Relaxed structures: Pm-3m PrMg(110) on R-3m MgAl2Se4(0001)

6 cells of PrMg(110) on 10 of MgAl2Se4(0001), with [1-11] along [10-10]; the film is strained by +1.1% and −0.9% in the plane and −0.2% along its normal. The learned potential PET-MAD placed the film on the substrate, for up to three pairs of terminations. DFT then relaxed up to 6 Å on each side of the interface, with the rest of the substrate held and the rest of the film rigid, and the same atoms of each slab alone.

The interface (40 Al, 50 Mg, 30 Pr and 80 Se atoms), relaxed in r2SCAN+rVV10:
200
Lattice="0 6.7102 0 -19.3708 0 0 0 0 50.4" pbc="T T F"
Se -17.43 1.104 6.912
Se -13.556 1.104 6.912
Se -9.682 1.104 6.912
Se -5.808 1.104 6.912
Se -1.934 1.104 6.912
Se -19.367 4.459 6.912
Se -15.493 4.459 6.912
Se -11.619 4.459 6.912
Se -7.745 4.459 6.912
Se -3.871 4.459 6.912
Al -19.368 2.222 7.971
Al -15.494 2.222 7.971
Al -11.62 2.222 7.971
Al -7.746 2.222 7.971
Al -3.872 2.222 7.971
Al -17.431 5.577 7.971
Al -13.557 5.577 7.971
Al -9.683 5.577 7.971
Al -5.809 5.577 7.971
Al -1.935 5.577 7.971
Se -15.496 2.236 10.255
Se -11.622 2.236 10.255
Se -7.747 2.236 10.255
Se -3.873 2.236 10.255
Se 0.001 2.236 10.255
Se -17.433 5.591 10.255
Se -13.559 5.591 10.255
Se -9.685 5.591 10.255
Se -5.81 5.591 10.255
Se -1.936 5.591 10.255
Mg -17.434 1.118 11.689
Mg -13.56 1.118 11.689
Mg -9.685 1.118 11.689
Mg -5.811 1.118 11.689
Mg -1.937 1.118 11.689
Mg -15.497 4.473 11.689
Mg -11.623 4.473 11.689
Mg -7.748 4.473 11.689
Mg -3.874 4.473 11.689
Mg 0 4.473 11.689
Se -15.497 0 13.121
Se -11.623 0 13.121
Se -7.748 0 13.121
Se -3.874 0 13.121
Se 0 0 13.121
Se -17.434 3.355 13.121
Se -13.56 3.355 13.121
Se -9.685 3.355 13.121
Se -5.811 3.355 13.121
Se -1.937 3.355 13.121
Al -15.497 0 15.406
Al -11.623 0 15.406
Al -7.748 0 15.406
Al -3.874 0 15.406
Al 0 0 15.406
Al -17.434 3.355 15.406
Al -13.56 3.355 15.406
Al -9.685 3.355 15.406
Al -5.811 3.355 15.406
Al -1.937 3.355 15.406
Se -17.434 1.118 16.459
Se -13.56 1.118 16.459
Se -9.685 1.118 16.459
Se -5.811 1.118 16.459
Se -1.937 1.118 16.459
Se -15.497 4.473 16.459
Se -11.623 4.473 16.459
Se -7.748 4.473 16.459
Se -3.874 4.473 16.459
Se 0 4.473 16.459
Se -15.497 0 19.777
Se -11.623 0 19.777
Se -7.748 0 19.777
Se -3.874 0 19.777
Se 0 0 19.777
Se -17.434 3.355 19.777
Se -13.56 3.355 19.777
Se -9.685 3.355 19.777
Se -5.811 3.355 19.777
Se -1.937 3.355 19.777
Al -17.434 1.118 20.829
Al -13.56 1.118 20.829
Al -9.685 1.118 20.829
Al -5.811 1.118 20.829
Al -1.937 1.118 20.829
Al -15.497 4.473 20.829
Al -11.623 4.473 20.829
Al -7.748 4.473 20.829
Al -3.874 4.473 20.829
Al 0 4.473 20.829
Se -17.434 1.118 23.114
Se -13.56 1.118 23.114
Se -9.685 1.118 23.114
Se -5.811 1.118 23.114
Se -1.937 1.118 23.114
Se -15.497 4.473 23.114
Se -11.623 4.473 23.114
Se -7.748 4.473 23.114
Se -3.874 4.473 23.114
Se 0 4.473 23.114
Mg -15.497 0 24.546
Mg -11.623 0 24.546
Mg -7.748 0 24.546
Mg -3.874 0 24.546
Mg 0 0 24.546
Mg -17.434 3.355 24.546
Mg -13.56 3.355 24.546
Mg -9.685 3.355 24.546
Mg -5.811 3.355 24.546
Mg -1.937 3.355 24.546
Se -15.493 2.232 25.948
Se -11.616 2.241 26.008
Se -7.754 2.243 26.021
Se -3.875 2.245 25.963
Se 0 2.233 25.997
Se -17.424 5.595 26
Se -13.556 5.577 26.008
Se -9.695 5.597 25.991
Se -5.817 5.601 26.014
Se -1.941 5.588 25.974
Al -15.479 2.159 28.227
Al -3.834 2.262 28.239
Al -11.59 2.239 28.3
Al -7.742 2.241 28.315
Al -0.046 2.238 28.28
Al -13.56 5.505 28.296
Al -17.418 5.576 28.29
Al -9.681 5.589 28.274
Al -5.851 5.641 28.305
Al -1.946 5.616 28.256
Se -3.869 0.048 29.319
Se -17.421 3.311 29.281
Se -5.773 3.376 29.339
Se -0.002 6.699 29.325
Se -7.797 0.003 29.411
Se -13.582 3.243 29.386
Se -9.661 3.405 29.442
Se -1.939 3.387 29.398
Se -15.453 6.68 29.363
Se -11.664 6.7 29.353
Pr -13.445 1.077 31.952
Pr -10.071 5.793 32.008
Pr -3.665 1.503 32.119
Pr -6.973 3.432 32.224
Pr -0.477 5.605 32.235
Pr -16.625 3.601 32.278
Mg -6.793 0.105 32.406
Mg -16.725 0.239 32.421
Mg -10.303 2.406 32.433
Mg -13.235 4.46 32.43
Mg -0.372 2.225 32.478
Mg -3.821 4.865 32.474
Mg -11.767 0.136 34.785
Mg -14.935 2.322 34.846
Mg -2.111 0.185 34.874
Mg -5.313 2.392 34.926
Mg -8.579 4.648 34.885
Pr -8.542 1.276 35.022
Pr -2.09 3.527 35.038
Mg -18.231 4.616 34.99
Pr -14.99 5.703 35.014
Pr -18.204 1.258 35.077
Pr -11.756 3.491 35.052
Pr -5.349 5.751 35.067
Mg -16.612 0.147 37.722
Mg -6.927 0.147 37.722
Pr -13.384 1.265 37.722
Pr -3.698 1.265 37.722
Mg -10.155 2.384 37.722
Mg -0.47 2.384 37.722
Pr -16.612 3.502 37.722
Pr -6.927 3.502 37.722
Mg -13.384 4.62 37.722
Mg -3.698 4.62 37.722
Pr -10.155 5.739 37.722
Pr -0.47 5.739 37.722
Mg -11.762 0.154 40.549
Mg -2.076 0.154 40.549
Pr -18.221 1.272 40.522
Pr -8.536 1.272 40.522
Mg -14.99 2.39 40.549
Mg -5.305 2.39 40.549
Pr -11.764 3.508 40.522
Pr -2.079 3.508 40.522
Mg -18.219 4.627 40.549
Mg -8.533 4.627 40.549
Pr -14.993 5.745 40.522
Pr -5.307 5.745 40.522
Mg -16.61 0.152 43.238
Mg -6.925 0.152 43.238
Mg -10.153 2.388 43.238
Mg -0.468 2.388 43.238
Mg -13.382 4.625 43.238
Mg -3.696 4.625 43.238
Pr -13.383 1.267 43.259
Pr -3.697 1.267 43.259
Pr -16.611 3.504 43.259
Pr -6.926 3.504 43.259
Pr -10.154 5.74 43.259
Pr -0.469 5.74 43.259

The strained slab of Pm-3m PrMg(110) alone (30 Mg and 30 Pr atoms), relaxed in r2SCAN+rVV10:
60
Lattice="0 6.7102 0 -19.3708 0 0 0 0 25.6" pbc="T T F"
Mg -6.924 0.147 7.335
Mg -16.614 0.16 7.334
Mg -10.156 2.394 7.336
Mg -0.466 2.382 7.335
Mg -13.38 4.619 7.337
Mg -3.7 4.633 7.335
Pr -13.377 1.267 7.388
Pr -3.702 1.276 7.389
Pr -16.617 3.513 7.39
Pr -6.919 3.504 7.389
Pr -10.159 5.747 7.389
Pr -0.463 5.739 7.39
Mg -11.766 0.158 10.057
Mg -2.079 0.157 10.051
Pr -18.223 1.276 10.073
Pr -8.538 1.274 10.072
Mg -14.992 2.395 10.051
Mg -5.309 2.396 10.058
Pr -11.765 3.512 10.075
Pr -2.08 3.511 10.071
Mg -18.223 4.633 10.059
Mg -8.535 4.63 10.052
Pr -14.995 5.749 10.07
Pr -5.309 5.749 10.074
Mg -16.616 0.146 12.808
Mg -6.93 0.146 12.808
Pr -13.387 1.264 12.808
Pr -3.702 1.264 12.808
Mg -10.159 2.382 12.808
Mg -0.473 2.382 12.808
Pr -16.616 3.501 12.808
Pr -6.93 3.501 12.808
Mg -13.387 4.619 12.808
Mg -3.702 4.619 12.808
Pr -10.159 5.737 12.808
Pr -0.473 5.737 12.808
Mg -11.765 0.152 15.635
Mg -2.079 0.152 15.635
Pr -18.224 1.27 15.607
Pr -8.539 1.27 15.607
Mg -14.993 2.389 15.635
Mg -5.308 2.389 15.635
Pr -11.767 3.507 15.607
Pr -2.082 3.507 15.607
Mg -18.222 4.626 15.635
Mg -8.537 4.626 15.635
Pr -14.996 5.744 15.607
Pr -5.31 5.744 15.607
Mg -16.613 0.15 18.324
Mg -6.928 0.15 18.324
Pr -13.386 1.266 18.345
Pr -3.7 1.266 18.345
Mg -10.157 2.387 18.324
Mg -0.471 2.387 18.324
Pr -16.614 3.502 18.345
Pr -6.929 3.502 18.345
Mg -13.385 4.624 18.324
Mg -3.7 4.624 18.324
Pr -10.157 5.739 18.345
Pr -0.472 5.739 18.345
